Relaxed surfaces of YRhMoO6 (P-31c)

Miller indices refer to the conventional cell with roughly a = 5.1 Å, c = 9.8 Å. A slab's termination, or an adsorbate's site, needn't be the most stable one. Unless it was free, the lattice is the bulk crystal's, which may come from another functional.

A (10-12) slab (12 Mo, 72 O, 12 Rh and 12 Y atoms), relaxed in r2SCAN with the first 36 atoms held:
108
Lattice="10.2174 0 0 0 13.2491 0 0 0 24.3482" pbc="T T F"
O 4.112 3.521 6.242
O 9.221 3.521 6.243
O 1.682 10.275 6.611
O 6.79 10.274 6.611
O 3.408 6.133 6.726
O 8.518 6.133 6.727
O 0.702 12.849 6.886
O 5.813 12.848 6.886
O 1.767 2.843 7.216
O 6.876 2.843 7.216
Mo 2.935 4.498 7.206
Mo 8.044 4.499 7.206
Rh 5.084 11.114 7.237
Rh 10.193 11.114 7.238
O 4.233 9.169 7.331
O 9.342 9.168 7.332
O 1.087 5.188 7.512
O 6.196 5.188 7.511
Y 2.293 0.644 7.679
Y 7.404 0.644 7.679
Y 0.076 7.185 7.922
Y 5.184 7.185 7.921
Rh 0.086 3.524 8.024
Rh 5.195 3.525 8.024
Mo 2.777 10.122 8.033
Mo 7.886 10.121 8.033
O 3.424 11.934 8.026
O 8.533 11.933 8.028
O 1.838 8.359 8.482
O 6.946 8.359 8.482
O 4.335 1.754 8.611
O 9.444 1.754 8.612
O 3.581 4.463 8.922
O 8.69 4.463 8.922
O 0.977 10.907 8.88
O 6.086 10.907 8.879
O 1.574 0.741 9.74
O 6.682 0.74 9.74
O 4.166 7.209 9.818
O 9.272 7.208 9.818
O 0.845 3.293 9.883
O 5.954 3.292 9.881
O 3.273 9.933 9.919
O 8.381 9.93 9.919
Mo 5.021 1.55 10.314
Mo 10.13 1.551 10.315
Rh 2.481 8.137 10.366
Rh 7.588 8.135 10.366
O 1.443 6.332 10.515
O 6.554 6.33 10.516
O 4.303 13.093 10.629
O 9.413 13.093 10.632
Y 2.547 4.384 10.922
Y 7.655 4.381 10.922
Y 5.107 11.007 10.925
Y 10.214 11.004 10.925
O 0.799 8.917 11.218
O 5.909 8.92 11.22
O 3.658 2.439 11.334
O 8.767 2.438 11.337
Rh 2.623 0.634 11.48
Rh 7.733 0.632 11.482
Mo 0.075 7.212 11.536
Mo 5.186 7.213 11.534
O 1.828 12.09 11.931
O 6.941 12.086 11.93
O 0.94 1.562 12.028
O 6.047 1.56 12.028
O 4.255 5.475 11.965
O 9.364 5.473 11.965
O 3.528 8.028 12.109
O 8.635 8.027 12.108
O 1.52 4.304 12.927
O 6.629 4.304 12.927
O 4.124 11.114 12.97
O 9.23 11.11 12.97
O 0.766 7.014 13.238
O 5.875 7.015 13.238
O 3.266 0.412 13.365
O 8.375 0.41 13.366
Rh 5.015 5.245 13.824
Rh 10.123 5.244 13.825
O 1.678 10.088 13.822
O 6.784 10.085 13.82
Mo 2.326 11.9 13.816
Mo 7.433 11.895 13.816
Y 5.028 1.585 13.927
Y 10.135 1.587 13.925
Y 2.805 8.127 14.17
Y 7.913 8.126 14.172
O 4.015 3.581 14.34
O 9.123 3.58 14.34
O 0.871 12.853 14.518
O 5.978 12.851 14.516
Mo 2.168 4.271 14.642
Mo 7.275 4.271 14.642
O 3.335 5.927 14.633
O 8.442 5.926 14.633
Rh 0.017 10.907 14.611
Rh 5.125 10.907 14.612
O 4.396 9.173 14.964
O 9.504 9.173 14.96
O 1.693 2.636 15.123
O 6.802 2.637 15.125
O 3.421 11.748 15.239
O 8.529 11.744 15.237
O 0.99 5.248 15.605
O 6.097 5.249 15.605
